Relaxed surfaces of BiRbLi2 (Pmmn)

Miller indices refer to the conventional cell with roughly a = 4.8 Å, b = 7.0 Å, c = 6.7 Å. A slab's termination, or an adsorbate's site, needn't be the most stable one. Unless it was free, the lattice is the bulk crystal's, which may come from another functional.

A (001) slab (4 Bi, 8 Li and 4 Rb atoms), relaxed in r2SCAN+rVV10:
16
Lattice="4.7493 0 0 0 7.1651 0 0 0 27.5568" pbc="T T F"
Rb 3.562 5.374 7.82
Bi 3.562 1.791 9.156
Li 1.187 0.44 9.656
Li 1.187 3.143 9.656
Li 3.562 3.93 11.006
Li 3.562 6.818 11.006
Bi 1.187 5.374 11.456
Rb 1.187 1.791 13.043
Rb 3.562 5.374 14.514
Bi 3.562 1.791 16.1
Li 1.187 0.347 16.551
Li 1.187 3.235 16.551
Li 3.562 4.022 17.901
Li 3.562 6.726 17.901
Bi 1.187 5.374 18.401
Rb 1.187 1.791 19.736

A (011) slab (6 Bi, 12 Li and 6 Rb atoms), relaxed in r2SCAN+rVV10:
24
Lattice="4.7493 0 0 0 9.7202 0 0 0 29.0955" pbc="T T F"
Li 3.562 4.886 7.587
Rb 1.187 8.34 7.84
Bi 1.187 4.83 8.952
Li 1.187 1.975 9.09
Li 3.562 3.349 9.67
Bi 3.562 0.586 9.953
Rb 3.562 6.669 11.302
Li 1.187 9.656 11.275
Rb 1.187 3.092 12.669
Li 3.562 0.169 12.798
Bi 1.187 9.178 14.107
Li 1.187 6.357 14.384
Li 3.562 7.801 14.712
Bi 3.562 4.981 14.988
Li 1.187 4.27 16.298
Rb 3.562 1.347 16.427
Li 3.562 4.503 17.82
Rb 1.187 7.489 17.793
Bi 1.187 3.852 19.143
Li 1.187 1.089 19.425
Li 3.562 2.464 20.005
Bi 3.562 9.329 20.143
Rb 3.562 5.819 21.256
Li 1.187 9.273 21.508

A (012) slab (8 Bi, 16 Li and 8 Rb atoms), relaxed in r2SCAN+rVV10:
32
Lattice="4.7493 0 0 0 15.7638 0 0 0 26.3438" pbc="T T F"
Li 3.562 3.11 6.989
Li 1.187 15.375 7.714
Bi 1.187 2.601 8.292
Li 3.562 1.042 8.59
Rb 1.187 6.2 8.583
Rb 3.562 10.503 8.689
Bi 3.562 14.104 8.672
Li 1.187 13.096 9.569
Rb 3.562 3.634 11.101
Bi 3.562 7.463 11.182
Li 3.562 12.881 11.191
Li 1.187 8.982 11.323
Rb 1.187 0.042 11.475
Bi 1.187 11.667 12.09
Li 3.562 10.182 12.211
Li 1.187 6.461 12.428
Li 3.562 6.566 13.915
Li 1.187 2.845 14.133
Bi 3.562 1.36 14.254
Rb 3.562 12.985 14.869
Li 3.562 4.045 15.021
Li 1.187 0.146 15.153
Bi 1.187 5.564 15.162
Rb 1.187 9.393 15.243
Li 3.562 15.694 16.775
Rb 1.187 2.524 17.655
Bi 1.187 14.687 17.672
Rb 3.562 6.827 17.761
Li 1.187 11.985 17.754
Bi 3.562 10.426 18.051
Li 3.562 13.415 18.63
Li 1.187 9.917 19.354

A (102) slab (8 Bi, 16 Li and 8 Rb atoms), relaxed in r2SCAN+rVV10:
32
Lattice="7.1651 0 0 0 11.5485 0 0 0 26.8383" pbc="T T F"
Rb 1.791 0.616 7.704
Li 3.744 9.074 7.968
Li 7.003 9.074 7.968
Bi 5.374 11.182 8.771
Bi 1.791 7.927 9.421
Rb 1.791 4.463 10.437
Li 0.372 10.191 10.427
Li 3.211 10.191 10.427
Rb 5.374 7.081 10.628
Li 4 1.379 10.665
Li 6.747 1.379 10.665
Bi 5.374 3.566 11.781
Bi 1.791 0.367 12.152
Li 0.394 2.579 13.215
Li 3.188 2.579 13.215
Rb 1.791 8.256 13.302
Rb 5.374 11.105 13.536
Li 3.977 5.234 13.623
Li 6.771 5.234 13.623
Bi 5.374 7.445 14.686
Bi 1.791 4.247 15.058
Rb 1.791 0.732 16.21
Li 0.418 6.434 16.174
Li 3.165 6.434 16.174
Rb 5.374 3.349 16.401
Li 3.954 9.17 16.412
Li 6.793 9.17 16.412
Bi 5.374 11.434 17.418
Bi 1.791 8.179 18.067
Li 0.162 10.287 18.87
Li 3.421 10.287 18.87
Rb 5.374 7.196 19.134

A (010) slab (4 Bi, 8 Li and 4 Rb atoms), relaxed in r2SCAN+rVV10:
16
Lattice="4.7493 0 0 0 6.5684 0 0 0 29.451" pbc="T T F"
Li 1.187 5.729 7.652
Rb 1.187 2.497 9.03
Bi 3.562 5.647 8.979
Li 1.187 5.951 10.476
Li 3.562 0.632 11.383
Bi 1.187 1.021 12.831
Rb 3.562 4.03 12.82
Li 3.562 0.63 14.279
Li 1.187 5.939 15.172
Rb 1.187 2.538 16.631
Bi 3.562 5.548 16.62
Li 1.187 5.937 18.068
Li 3.562 0.618 18.975
Rb 3.562 4.072 20.421
Bi 1.187 0.921 20.472
Li 3.562 0.84 21.799

A (001) slab (6 Bi, 12 Li and 6 Rb atoms), relaxed in r2SCAN+rVV10 with the first 10 atoms held:
24
Lattice="4.7493 0 0 0 7.1651 0 0 0 34.1252" pbc="T T F"
Rb 1.187 1.791 13.038
Rb 3.562 5.374 14.518
Bi 3.562 1.791 15.952
Li 1.187 0.39 16.417
Li 1.187 3.193 16.417
Li 3.562 3.972 17.708
Li 3.562 6.776 17.708
Bi 1.187 5.374 18.173
Rb 1.187 1.791 19.607
Rb 3.562 5.374 21.087
Rb 3.562 5.374 7.82
Bi 3.562 1.791 9.156
Li 1.187 0.44 9.656
Li 1.187 3.143 9.656
Li 3.562 3.93 11.006
Li 3.562 6.818 11.006
Bi 1.187 5.374 11.456
Bi 3.562 1.791 22.669
Li 1.187 0.347 23.12
Li 1.187 3.235 23.12
Li 3.562 4.022 24.469
Li 3.562 6.726 24.469
Bi 1.187 5.374 24.97
Rb 1.187 1.791 26.305
